Relaxed structures: I4/mmm BaO2(001) on Pm-3m BaSnO3(100)

5 cells of BaO2(001) on 4 of BaSnO3(100), with [2-10] along [010]; the film is strained by −2.7% and −2.7% in the plane and +1.5% along its normal. The learned potential PET-MAD placed the film on the substrate, for up to three pairs of terminations. DFT then relaxed up to 6 Å on each side of the interface, with the rest of the substrate held and the rest of the film rigid, and the same atoms of each slab alone.

The strained slab of I4/mmm BaO2(001) alone (30 Ba and 60 O atoms), relaxed in r2SCAN+rVV10:
90
Lattice="8.2465 0 0 0 8.2465 0 0 0 32" pbc="T T F"
O 1.65 0.823 6.627
O 4.949 2.473 6.627
O 0.001 4.122 6.627
O 3.3 5.771 6.627
O 6.598 7.42 6.627
Ba 7.424 1.647 7.396
Ba 2.476 3.297 7.396
Ba 5.774 4.946 7.396
Ba 0.827 6.595 7.396
Ba 4.125 8.245 7.396
O 1.65 0.824 8.118
O 4.949 2.473 8.118
O 0.001 4.122 8.118
O 3.3 5.772 8.118
O 6.598 7.421 8.118
O 4.125 0.004 10.08
O 7.424 1.654 10.08
O 2.476 3.303 10.08
O 5.775 4.952 10.08
O 0.827 6.602 10.08
Ba 1.653 0.828 10.82
Ba 4.951 2.477 10.82
Ba 0.003 4.126 10.82
Ba 3.302 5.776 10.82
Ba 6.6 7.425 10.82
O 4.127 0.005 11.561
O 7.425 1.654 11.561
O 2.477 3.303 11.561
O 5.776 4.953 11.561
O 0.828 6.602 11.561
O 1.653 0.83 13.527
O 4.952 2.479 13.527
O 0.004 4.129 13.527
O 3.303 5.778 13.527
O 6.601 7.427 13.527
Ba 4.128 0.006 14.273
Ba 7.426 1.655 14.273
Ba 2.478 3.304 14.273
Ba 5.777 4.954 14.273
Ba 0.829 6.603 14.273
O 1.653 0.829 15.019
O 4.951 2.479 15.019
O 0.003 4.128 15.019
O 3.302 5.777 15.019
O 6.601 7.427 15.019
O 4.127 0.005 16.984
O 7.426 1.655 16.984
O 2.478 3.304 16.984
O 5.777 4.953 16.984
O 0.829 6.603 16.984
Ba 1.654 0.83 17.73
Ba 4.952 2.48 17.73
Ba 0.004 4.129 17.73
Ba 3.303 5.778 17.73
Ba 6.602 7.428 17.73
O 4.127 0.005 18.477
O 7.425 1.654 18.477
O 2.477 3.303 18.477
O 5.776 4.953 18.477
O 0.828 6.602 18.477
O 1.653 0.83 20.442
O 4.952 2.479 20.442
O 0.004 4.129 20.442
O 3.303 5.778 20.442
O 6.601 7.427 20.442
Ba 4.128 0.001 21.175
Ba 7.427 1.651 21.175
Ba 2.479 3.3 21.175
Ba 5.777 4.949 21.175
Ba 0.829 6.598 21.175
O 1.651 0.831 21.922
O 4.95 2.48 21.922
O 0.002 4.129 21.922
O 3.301 5.779 21.922
O 6.599 7.428 21.922
O 7.42 1.645 23.868
O 2.473 3.294 23.868
O 5.771 4.944 23.868
O 0.823 6.593 23.868
O 4.122 8.242 23.868
Ba 1.651 0.817 24.603
Ba 4.95 2.467 24.603
Ba 0.002 4.116 24.603
Ba 3.3 5.765 24.603
Ba 6.599 7.415 24.603
O 7.421 1.643 25.361
O 2.474 3.292 25.361
O 5.772 4.941 25.361
O 0.824 6.591 25.361
O 4.123 8.24 25.361

The interface (50 Ba, 120 O and 20 Sn atoms), relaxed in r2SCAN+rVV10:
190
Lattice="8.2465 0 0 0 8.2465 0 0 0 53.76" pbc="T T F"
Sn 2.06 2.06 6.983
O 4.122 2.059 6.964
Sn 6.183 2.06 6.983
O 8.245 2.059 6.964
O 2.064 4.122 6.964
O 6.187 4.122 6.964
Sn 2.06 6.184 6.983
O 4.122 6.182 6.964
Sn 6.183 6.184 6.983
O 8.245 6.182 6.964
O 2.064 8.245 6.964
O 6.187 8.245 6.964
O 2.062 2.061 9.009
O 6.185 2.061 9.009
Ba 4.122 4.12 8.955
Ba 8.245 4.12 8.955
O 2.062 6.184 9.009
O 6.185 6.184 9.009
Ba 4.122 8.243 8.955
Ba 8.245 8.243 8.955
O 0.001 2.061 11.065
Sn 2.062 2.06 11.071
O 4.124 2.061 11.065
Sn 6.186 2.06 11.071
O 2.064 4.122 11.066
O 6.187 4.122 11.066
O 0.001 6.184 11.065
Sn 2.062 6.183 11.071
O 4.124 6.184 11.065
Sn 6.186 6.183 11.071
O 2.064 8.245 11.066
O 6.187 8.245 11.066
Ba 0 0 13.125
Ba 4.123 0 13.125
O 2.062 2.062 13.125
O 6.185 2.062 13.125
Ba 0 4.123 13.125
Ba 4.123 4.123 13.125
O 2.062 6.185 13.125
O 6.185 6.185 13.125
O 2.062 0 15.187
O 6.185 0 15.187
O 0 2.062 15.187
Sn 2.062 2.062 15.187
O 4.123 2.062 15.187
Sn 6.185 2.062 15.187
O 2.062 4.123 15.187
O 6.185 4.123 15.187
O 0 6.185 15.187
Sn 2.062 6.185 15.187
O 4.123 6.185 15.187
Sn 6.185 6.185 15.187
Ba 0 0 17.249
Ba 4.123 0 17.249
O 2.062 2.062 17.249
O 6.185 2.062 17.249
Ba 0 4.123 17.249
Ba 4.123 4.123 17.249
O 2.062 6.185 17.249
O 6.185 6.185 17.249
O 2.062 0 19.31
O 6.185 0 19.31
O 0 2.062 19.31
Sn 2.062 2.062 19.31
O 4.123 2.062 19.31
Sn 6.185 2.062 19.31
O 2.062 4.123 19.31
O 6.185 4.123 19.31
O 0 6.185 19.31
Sn 2.062 6.185 19.31
O 4.123 6.185 19.31
Sn 6.185 6.185 19.31
O 2.061 2.06 21.371
O 6.185 2.066 21.36
Ba 0.003 4.129 21.351
Ba 4.119 4.127 21.35
O 2.059 6.184 21.377
O 6.189 6.185 21.371
Ba 0.006 8.244 21.351
Ba 4.121 8.242 21.35
O 0.005 2.069 23.398
Sn 2.062 2.059 23.446
O 4.119 2.057 23.392
Sn 6.185 2.064 23.422
O 2.064 4.131 23.441
O 6.183 4.132 23.4
O 4.114 6.188 23.433
Sn 6.186 6.188 23.447
O 2.056 8.233 23.442
O 6.195 8.245 23.391
O 0.012 6.179 23.451
Sn 2.064 6.182 23.475
Ba 4.078 0.069 25.35
O 6.18 2.067 25.44
Ba 0.053 4.049 25.353
Ba 4.199 4.169 25.351
Ba 8.176 8.198 25.354
O 2.059 2.055 25.479
O 6.176 6.206 25.48
O 2.077 6.173 25.57
O 3.05 0.357 28.008
O 1.247 3.61 28.017
O 4.638 5.196 28.014
O 7.892 6.999 28.009
O 6.277 1.974 28.154
Ba 2.135 6.112 28.374
Ba 0.53 1.203 28.889
Ba 3.775 2.763 28.886
Ba 7.048 4.47 28.907
Ba 5.488 7.716 28.865
O 3.001 0.247 29.492
O 1.295 3.724 29.503
O 4.526 5.249 29.499
O 8.001 6.955 29.495
O 6.278 1.965 29.651
O 0.515 1.172 31.521
O 3.785 2.788 31.521
O 7.077 4.466 31.523
O 2.146 6.104 31.513
O 5.462 7.737 31.52
Ba 2.974 0.306 32.246
Ba 1.325 3.653 32.246
Ba 4.596 5.28 32.247
Ba 7.943 6.928 32.244
Ba 6.271 1.976 32.278
O 0.498 1.154 33.001
O 3.797 2.803 33.001
O 7.096 4.453 33.001
O 2.148 6.102 33.001
O 5.446 7.751 33.001
O 2.973 0.33 34.967
O 6.272 1.979 34.967
O 1.324 3.629 34.967
O 4.622 5.278 34.967
O 7.921 6.927 34.967
Ba 0.5 1.155 35.713
Ba 3.798 2.804 35.713
Ba 7.097 4.454 35.713
Ba 2.149 6.103 35.713
Ba 5.447 7.752 35.713
O 2.972 0.329 36.459
O 6.271 1.979 36.459
O 1.323 3.628 36.459
O 4.622 5.277 36.459
O 7.92 6.927 36.459
O 0.499 1.155 38.424
O 3.798 2.804 38.424
O 7.096 4.453 38.424
O 2.148 6.103 38.424
O 5.447 7.752 38.424
Ba 2.974 0.33 39.171
Ba 6.272 1.98 39.171
Ba 1.324 3.629 39.171
Ba 4.623 5.278 39.171
Ba 7.921 6.928 39.171
O 0.498 1.154 39.917
O 3.797 2.803 39.917
O 7.096 4.453 39.917
O 2.148 6.102 39.917
O 5.446 7.751 39.917
O 2.973 0.33 41.882
O 6.272 1.979 41.882
O 1.324 3.629 41.882
O 4.622 5.278 41.882
O 7.921 6.927 41.882
Ba 0.5 1.151 42.615
Ba 3.798 2.8 42.615
Ba 7.097 4.449 42.615
Ba 2.149 6.098 42.615
Ba 5.448 7.748 42.615
O 2.971 0.331 43.361
O 6.27 1.98 43.361
O 1.322 3.629 43.361
O 4.621 5.279 43.361
O 7.919 6.928 43.361
O 0.494 1.145 45.308
O 3.792 2.794 45.308
O 7.091 4.444 45.308
O 2.143 6.093 45.308
O 5.442 7.742 45.308
Ba 2.971 0.317 46.043
Ba 6.269 1.967 46.043
Ba 1.321 3.616 46.043
Ba 4.62 5.265 46.043
Ba 7.919 6.915 46.043
O 0.495 1.143 46.801
O 3.793 2.792 46.801
O 7.092 4.441 46.801
O 2.144 6.091 46.801
O 5.443 7.74 46.801
